Relaxed structures from a DFT study of the reaction Si-Si + HF → Si-F + H-Si of one molecule with one Si-Si bond in hydrogenated amorphous silicon carbide (SiC:H) with 42% H (modelled as Si40C44H60)

They can include metastable forms, forms that only their symmetry keeps from distorting, and reference structures, such as a clean host or a free molecule. Many lattices were held, and may come from another functional. Learned potentials proposed many of the starting structures, and made any amorphous part.

A cell of the film after the reaction (44 C, 1 F, 61 H and 40 Si atoms), relaxed in r2SCAN+rVV10:
146
Lattice="10.943 0.0954 0.0464 0.0958 11.2304 -0.11 0.0471 -0.1086 11.5707" pbc="T T T"
H 4.654 2.1 0.035
H 0.691 7.355 -0.016
Si 9.531 3.056 0.107
Si 8.301 5.672 0.134
H 2.996 1.075 0.174
C 7.792 3.896 0.153
H 7.114 7.831 0.166
H 7.837 10.879 0.157
C 6.816 6.783 0.272
H 5.542 11.038 0.25
Si 3.947 4.348 0.397
H 10.029 9.784 0.504
C 10.857 10.493 0.578
Si 1.552 9.526 0.702
Si 3.011 6.883 0.835
C 1.331 7.681 0.809
H 2.686 3.855 1.029
H 10.533 5.888 1.127
C 4.435 8.062 1.175
C 9.523 5.834 1.547
H 10.687 11.132 1.455
H 5.949 1.192 1.64
C 6.894 1.746 1.558
C 5.249 4.792 1.721
H 0.835 7.387 1.736
Si 6.822 3.657 1.753
Si 5.751 6.718 1.765
H 0.24 2.707 1.873
C 10.086 2.862 1.889
H 2.923 5.949 1.994
H 9.347 6.786 2.043
H 2.883 11.176 1.954
C 2.481 10.181 2.186
H 7.495 1.353 2.393
H 9.697 1.981 2.411
H 4.736 4.506 2.647
H 10.046 8.514 2.652
Si 3.819 8.978 2.662
Si 9.496 4.423 2.777
H 7.607 7.634 3.011
H 1.808 10.316 3.042
H 4.615 1.063 3.414
C 7.721 4.184 3.352
C 6.672 7.183 3.389
H 3.097 7.863 3.377
C 10.327 8.236 3.673
H 0.464 8.324 3.727
H 9.288 0.221 3.792
H 10.173 7.167 3.824
H 10.432 4.698 3.907
C 4.951 9.642 3.945
H 7.734 3.298 4.013
H 4.611 5.584 4.029
H 11.05 11.001 3.975
H 2.175 1.412 4.125
H 5.29 2.748 4.318
H 7.488 0.402 4.418
Si 6.996 5.631 4.374
C 10.061 11.058 4.448
Si 5.065 0.185 4.52
Si 6.186 8.495 4.703
C 5.181 5.363 4.941
Si 9.558 9.337 4.945
H 2.637 3.685 5.088
C 6.749 0.598 5.202
H 9.24 5.749 5.216
H 6.817 1.66 5.443
H 2.925 6.67 5.417
H 2.465 8.985 5.362
H 9.82 2.324 5.525
Si 4.954 3.611 5.47
C 7.754 9.129 5.511
Si 3.867 9.475 5.509
Si 2.491 1.393 5.583
H 0.982 5.769 5.84
C 8.297 5.928 5.752
C 3.809 0.112 5.934
Si 10.116 0.957 6.034
C 3.117 3.175 5.955
H 0.261 4.19 6.125
Si 4.228 6.476 6.119
H 1.277 10.854 6.088
C 5.032 8.148 6.283
C 1.009 0.679 6.496
Si 7.397 10.743 6.533
C 0.804 5.011 6.61
Si 8.436 7.7 6.589
H 0.138 8.096 6.614
C 10.122 8.717 6.62
C 6.244 3.636 6.832
Si 7.933 4.515 7.04
H 6.474 2.628 7.188
H 9.936 2.957 7.288
Si 2.402 4.331 7.326
C 8.912 0.343 7.425
H 0.147 5.436 7.377
H 5.289 1.603 7.518
Si 4.499 0.38 7.609
C 3.811 5.551 7.693
C 9.122 3.264 7.947
C 5.995 10.391 7.859
H 1.403 7.121 7.968
Si 5.804 8.485 8.008
H 2.819 9.458 8.048
Si 9.951 10.081 7.985
Si 5.112 4.281 8.204
Si 1.35 0.674 8.331
C 7.533 7.672 8.259
H 9.638 3.895 8.672
H 0.502 1.786 8.801
Si 7.722 5.858 8.835
C 3.195 0.872 8.938
Si 8.64 1.651 8.873
C 1.709 7.331 8.997
C 0.509 10.451 8.985
C 2.124 3.699 9.085
H 10.093 7.885 9.069
Si 3.419 6.579 9.23
Si 8.81 8.632 9.227
Si 1.869 9.176 9.195
H 1.192 3.18 9.281
Si 3.703 2.71 9.358
C 6.237 4.914 9.524
C 4.876 7.77 9.519
Si 6.453 11.041 9.519
H 2.095 4.603 9.702
H 0.978 6.852 9.652
H 7.709 10.252 9.738
C 6.979 1.557 9.809
H 9.807 4.967 9.888
H 9.764 6.672 10.038
C 9.127 5.797 10.062
Si 6.482 3.287 10.46
Si 5.553 6.295 10.539
Si 3.406 0.05 10.644
C 9.465 1.4 10.633
Si 10.9 0.241 10.765
C 2.7 9.612 10.778
C 5.237 10.59 10.841
H 1.157 1.008 10.948
F 8.697 8.62 10.853
C 4.708 2.88 10.968
C 3.754 5.802 10.963
Si 4.453 8.881 11.012
H 10.614 3.855 11.128
Si 7.801 0.978 11.492

A cell of the film with the gas or its products, at a minimum along the reaction's path (44 C, 1 F, 61 H and 40 Si atoms), relaxed in r2SCAN+rVV10:
146
Lattice="11.5108 0.0147 0.3365 0.017 11.3964 0.351 0.337 0.3487 11.2962" pbc="T T T"
C 2.855 0.81 0.249
H 7.392 1.27 0.341
H 0.646 6.53 0.251
Si 1.094 1.47 0.437
C 4.183 3.747 0.54
H 6.593 8.097 0.498
H 3.255 4.317 0.644
H 8.887 6.231 0.578
C 7.999 0.52 0.896
Si 10.314 8.109 0.938
C 11.12 0.352 0.975
H 5.33 10.171 1.072
Si 9.573 1.509 1.208
H 6.877 5.396 1.407
H 4.602 3.549 1.531
C 9.4 6.601 1.475
H 10.155 5.837 1.721
Si 1.658 8.945 1.674
Si 3.54 0.061 1.873
C 1.029 2.542 1.975
H 1.767 3.356 1.982
C 5.232 10.532 2.102
H 1.886 5.737 2.173
H 4.684 6.715 2.249
Si 6.704 0.183 2.261
H 6.677 8.483 2.348
H 11.557 3.026 2.431
C 11.205 8.937 2.412
H 6.184 1.573 2.468
H 7.747 4.296 2.458
C 7.143 5.215 2.457
H 9.617 2.018 2.61
Si 2.292 7.076 2.675
H 8.262 9.018 2.76
Si 11.003 10.714 2.842
Si 8.263 6.668 2.913
C 2.741 9.899 2.893
H 6.219 5.008 2.99
H 3.752 2.292 3.056
C 4.161 7.225 3.074
C 7.451 8.348 3.11
C 3.335 1.296 3.247
Si 4.406 9.141 3.178
H 9.622 10.903 3.337
Si 1.486 1.499 3.522
H 11.376 4.99 3.779
C 0.623 11.202 3.991
H 3.832 0.905 4.143
C 1.213 7.761 4.157
Si 10.854 8.124 4.181
H 4.093 4.824 4.271
H 1.866 5.109 4.267
C 7.275 11.043 4.337
C 9.36 6.676 4.433
Si 1.788 9.723 4.463
H 8.313 11.348 4.476
H 0.611 3.452 4.608
H 6.655 0.269 4.667
H 8.53 3.74 4.728
Si 4.492 6.215 4.663
Si 6.903 9.235 4.7
H 6.443 4.812 4.913
Si 10.438 5.274 4.906
C 5.054 9.289 4.918
H 9.771 0.467 5.049
C 1.219 2.647 5.031
H 9.992 2.792 4.997
H 2.209 3.108 5.169
Si 1.577 6.243 5.169
C 9.471 3.708 5.293
C 6.253 5.798 5.355
H 4.785 8.324 5.377
C 10.572 9.197 5.747
Si 10.993 11.073 5.734
H 4.503 0.378 5.785
Si 7.961 6.609 5.788
C 3.178 6.636 6.041
C 7.55 8.351 6.254
Si 4.383 10.301 6.328
H 5.943 5.544 6.383
C 11.466 5.958 6.369
C 2.503 9.845 6.364
H 8.255 11.514 6.497
Si 0.58 2.17 6.746
H 3.402 5.897 6.828
Si 9.057 9.186 6.874
C 11.534 0.384 7.031
Si 11.38 7.821 6.962
Si 2.31 8.072 6.986
Si 9.159 3.814 7.124
C 8.42 5.567 7.368
C 8.464 10.937 7.401
H 5.373 7.184 7.501
H 8.121 2.855 7.603
Si 0.241 4.968 7.588
H 1.694 4.667 7.728
H 7.412 5.273 7.717
Si 6.367 8.261 7.711
C 5.483 9.896 7.839
Si 1.521 10.815 7.822
H 3.78 0.45 7.893
H 6.373 1.088 7.906
C 10.796 3.381 7.981
C 9.994 8.117 8.206
C 2.835 0.342 8.444
H 4.505 2.972 8.366
Si 6.873 11.08 8.396
Si 9.97 11.433 8.387
Si 2.183 2.103 8.537
H 4.848 9.865 8.736
Si 8.864 6.757 8.755
C 2.702 7.822 8.794
H 2.531 6.752 8.994
H 3.77 7.997 8.974
C 3.68 3.107 9.079
H 3.461 4.18 9.144
H 11.429 5.846 9.081
C 7.312 7.69 9.262
Si 10.406 9.47 9.42
C 0.642 10.105 9.383
C 9.932 0.923 9.645
Si 10.657 2.648 9.734
H 6.626 6.97 9.742
C 0.919 2.108 9.904
H 9.332 5.991 9.943
Si 1.679 8.735 10.069
C 7.237 10.7 10.173
Si 11.574 0.35 10.394
H 1.275 3.839 10.364
H 4.794 11.014 10.413
H 11.489 7.013 10.473
H 5.637 1.929 10.646
F 1.502 4.748 10.603
Si 7.694 8.94 10.615
Si 3.35 11.214 10.568
H 6.385 11.079 10.739
Si 4.285 2.55 10.808
C 0.491 7.609 10.894
Si 8.788 11.262 11.024
C 9.489 9.443 11.081
H 8.881 3.69 11.193
C 9.923 3.359 11.304
H 5.238 4.731 11.299
C 2.762 9.587 11.282
H 3.69 9.006 11.445
H 10.499 4.202 11.704

A cell of the film with the gas or its products, at a minimum along the reaction's path (44 C, 1 F, 61 H and 40 Si atoms), relaxed in r2SCAN+rVV10:
146
Lattice="11.5108 0.0147 0.3365 0.017 11.3964 0.351 0.337 0.3487 11.2962" pbc="T T T"
C 2.856 0.779 0.279
H 7.413 1.205 0.349
Si 1.083 1.435 0.438
H 0.739 6.527 0.437
H 6.554 8.05 0.537
C 4.115 3.74 0.566
H 3.174 4.295 0.65
H 8.951 6.122 0.655
C 8.011 0.462 0.923
C 11.133 0.281 1.015
Si 10.348 8.031 0.99
H 5.342 10.167 1.08
Si 9.587 1.444 1.231
H 6.89 5.384 1.463
C 9.459 6.516 1.544
H 4.51 3.568 1.572
Si 1.658 8.895 1.717
H 10.218 5.766 1.818
C 1.008 2.493 1.994
H 1.745 3.309 2.031
C 5.244 10.51 2.116
Si 3.56 11.424 2.246
Si 6.718 0.154 2.283
H 1.932 5.672 2.291
H 4.697 6.687 2.269
H 6.723 8.421 2.359
H 6.202 1.547 2.49
H 11.534 2.969 2.461
H 7.778 4.259 2.47
C 7.173 5.176 2.505
C 11.215 8.873 2.478
H 9.622 1.96 2.631
Si 2.312 7.039 2.739
H 8.305 8.972 2.767
C 2.757 9.855 2.914
Si 11.016 10.653 2.89
H 6.258 4.952 3.047
Si 8.307 6.617 2.97
H 3.729 2.262 3.066
C 4.191 7.199 3.104
C 7.496 8.304 3.125
Si 4.431 9.117 3.183
C 3.325 1.262 3.264
H 9.64 10.848 3.389
Si 1.475 1.443 3.544
H 11.423 4.969 3.884
C 0.638 11.131 4.043
H 3.824 0.889 4.163
C 1.249 7.701 4.22
H 4.107 4.785 4.268
Si 10.883 8.074 4.278
H 1.88 5.057 4.434
C 7.31 11.015 4.351
C 9.38 6.629 4.509
Si 1.832 9.676 4.495
H 8.346 11.329 4.481
H 0.609 3.398 4.637
H 6.694 0.234 4.688
H 8.549 3.73 4.729
Si 4.531 6.165 4.666
Si 6.936 9.206 4.698
C 5.092 9.3 4.908
H 9.987 2.752 5.024
H 6.461 4.75 4.989
Si 10.458 5.231 4.992
H 9.804 0.398 5.098
C 1.21 2.583 5.05
H 2.203 3.034 5.195
C 9.469 3.668 5.324
Si 1.586 6.224 5.287
C 6.263 5.751 5.392
H 4.82 8.347 5.385
H 4.617 0.454 5.742
Si 7.96 6.567 5.841
Si 11.014 10.988 5.793
C 10.579 9.122 5.853
C 3.258 6.591 6.083
C 7.529 8.321 6.263
Si 4.476 10.383 6.293
H 5.934 5.537 6.423
C 2.627 9.87 6.368
C 11.465 5.887 6.5
H 8.277 11.533 6.536
H 1.198 8.162 6.609
Si 0.573 2.099 6.763
H 3.497 5.854 6.868
Si 9.013 9.166 6.908
Si 2.725 8.118 7.026
C 11.567 0.303 7.076
Si 9.126 3.722 7.151
Si 11.219 7.633 7.216
C 8.37 5.487 7.426
H 5.307 7.251 7.448
C 8.477 10.932 7.426
H 8.06 2.775 7.589
H 7.354 5.157 7.712
Si 6.334 8.284 7.706
C 5.518 9.952 7.821
H 3.784 0.396 7.931
Si 1.546 10.751 7.865
H 6.419 1.101 8.003
C 10.761 3.23 7.973
H 1.525 4.695 8.131
Si 11.606 4.885 8.097
F 0.624 7.131 8.278
C 9.787 8.079 8.265
H 4.469 3.018 8.409
Si 6.909 11.085 8.438
Si 9.992 11.364 8.423
C 2.839 0.302 8.483
Si 2.166 2.059 8.57
H 4.855 9.949 8.695
Si 8.703 6.691 8.834
C 2.952 7.902 8.863
H 2.92 6.815 9.021
C 3.64 3.092 9.127
H 3.373 4.153 9.214
H 3.956 8.226 9.156
H 10.885 5.446 9.255
C 7.167 7.66 9.288
C 0.641 9.977 9.389
Si 10.373 9.388 9.456
C 9.94 0.822 9.692
Si 10.665 2.546 9.756
H 6.428 6.991 9.761
C 0.908 1.995 9.917
H 9.102 5.986 10.079
Si 1.717 8.651 10.095
C 7.245 10.648 10.209
H 4.786 10.95 10.449
H 11.582 6.833 10.639
Si 7.655 8.879 10.649
Si 3.344 11.178 10.608
H 5.633 1.944 10.681
Si 4.263 2.527 10.842
H 6.395 11.043 10.767
Si 11.605 11.652 10.777
C 0.573 7.507 10.988
C 9.48 9.346 11.128
Si 8.799 11.18 11.069
H 8.895 3.625 11.216
C 9.935 3.285 11.317
H 5.167 4.736 11.335
C 2.742 9.557 11.327
H 3.682 8.998 11.506
H 10.524 4.125 11.704

A cell of the film after the reaction (44 C, 1 F, 61 H and 40 Si atoms), relaxed in r2SCAN+rVV10:
146
Lattice="11.5108 0.0147 0.3365 0.017 11.3964 0.351 0.337 0.3487 11.2962" pbc="T T T"
C 2.862 0.783 0.286
H 0.666 6.43 0.27
H 7.425 1.22 0.373
Si 1.096 1.444 0.449
H 10.209 3.792 0.449
C 4.079 3.761 0.566
H 3.131 4.308 0.627
H 8.937 6.15 0.625
H 6.618 8.091 0.599
C 8.025 0.479 0.948
C 11.141 0.297 1.02
Si 10.346 8.047 0.967
H 5.327 10.19 1.072
Si 9.601 1.459 1.256
H 6.881 5.392 1.402
C 9.435 6.543 1.521
H 4.453 3.599 1.582
Si 1.659 8.915 1.711
H 10.184 5.786 1.801
C 1.023 2.492 2.011
H 1.766 3.301 2.058
C 5.235 10.514 2.114
H 4.65 6.675 2.242
Si 6.711 0.155 2.294
H 1.868 5.697 2.251
Si 3.555 11.427 2.261
H 6.715 8.49 2.38
C 11.207 8.887 2.445
H 6.193 1.548 2.496
H 11.552 2.976 2.477
H 7.722 4.277 2.463
C 7.13 5.203 2.456
H 9.646 1.97 2.658
Si 2.278 7.048 2.722
H 8.309 8.99 2.799
Si 8.264 6.637 2.937
C 2.74 9.86 2.932
Si 11.013 10.664 2.886
H 6.196 5.006 2.975
H 3.734 2.252 3.116
C 4.156 7.188 3.084
C 7.487 8.329 3.139
Si 4.415 9.114 3.172
C 3.324 1.251 3.294
H 9.632 10.854 3.38
Si 1.474 1.434 3.563
H 11.339 4.913 3.833
C 0.625 11.121 4.053
H 3.819 0.852 4.188
H 4.085 4.755 4.199
C 1.202 7.726 4.209
Si 10.85 8.08 4.2
H 1.764 5.071 4.35
C 7.287 11.021 4.372
C 9.333 6.619 4.475
Si 1.815 9.653 4.531
H 8.322 11.338 4.506
H 0.544 3.37 4.631
Si 4.481 6.131 4.646
H 6.66 0.237 4.703
Si 6.912 9.211 4.718
H 8.48 3.682 4.794
H 6.453 4.754 4.915
Si 10.393 5.207 4.947
C 5.075 9.271 4.89
H 9.774 0.399 5.097
C 1.185 2.592 5.057
H 9.942 2.733 5.062
H 2.16 3.088 5.177
Si 1.538 6.229 5.236
H 4.859 8.273 5.282
C 9.422 3.65 5.356
C 6.232 5.731 5.362
H 4.568 0.338 5.777
Si 7.915 6.565 5.829
C 10.505 9.124 5.793
Si 10.991 11.004 5.79
C 3.174 6.489 6.049
C 7.493 8.311 6.29
H 5.908 5.47 6.383
C 11.396 5.922 6.424
C 2.544 9.777 6.4
Si 4.443 10.26 6.351
H 8.248 11.553 6.567
Si 0.578 2.108 6.78
H 3.39 5.689 6.778
Si 8.956 9.191 6.913
Si 11.02 7.696 6.963
H 4.486 8.323 7
C 11.555 0.313 7.075
Si 3.072 8.059 7.093
Si 9.125 3.757 7.191
C 8.354 5.511 7.423
F 0.933 7.887 7.417
C 8.466 10.949 7.451
H 8.095 2.796 7.68
H 7.34 5.191 7.728
H 5.554 6.989 7.698
H 1.662 4.645 7.755
Si 6.364 8.23 7.802
Si 1.55 10.724 7.848
H 3.791 0.394 7.92
C 5.56 9.925 7.897
H 6.428 1.112 8.049
C 10.779 3.314 8.018
Si 11.711 4.921 7.978
C 9.815 8.079 8.254
H 4.476 3.024 8.411
Si 9.994 11.38 8.433
C 2.845 0.294 8.471
Si 6.908 11.093 8.489
Si 2.177 2.048 8.574
Si 8.747 6.693 8.839
H 4.873 9.885 8.758
C 2.905 7.722 8.935
H 2.555 6.679 8.994
C 3.643 3.093 9.125
H 3.369 4.153 9.209
H 11.385 5.745 9.162
H 3.906 7.724 9.39
C 7.261 7.661 9.386
Si 10.403 9.403 9.447
C 0.663 9.999 9.397
C 9.955 0.856 9.694
Si 10.69 2.581 9.783
C 0.926 2.012 9.929
H 6.514 7.001 9.857
H 9.299 5.93 9.992
Si 1.743 8.662 10.096
C 7.267 10.667 10.254
H 11.514 6.976 10.48
H 4.804 10.983 10.452
Si 3.359 11.189 10.603
H 5.638 1.974 10.702
Si 7.706 8.908 10.702
Si 4.26 2.54 10.849
H 6.419 11.062 10.813
Si 11.621 11.666 10.78
C 0.536 7.533 10.917
C 9.518 9.384 11.124
Si 8.824 11.213 11.086
H 8.919 3.65 11.242
C 9.957 3.305 11.348
H 5.135 4.76 11.345
C 2.767 9.564 11.327
H 3.706 9.008 11.519
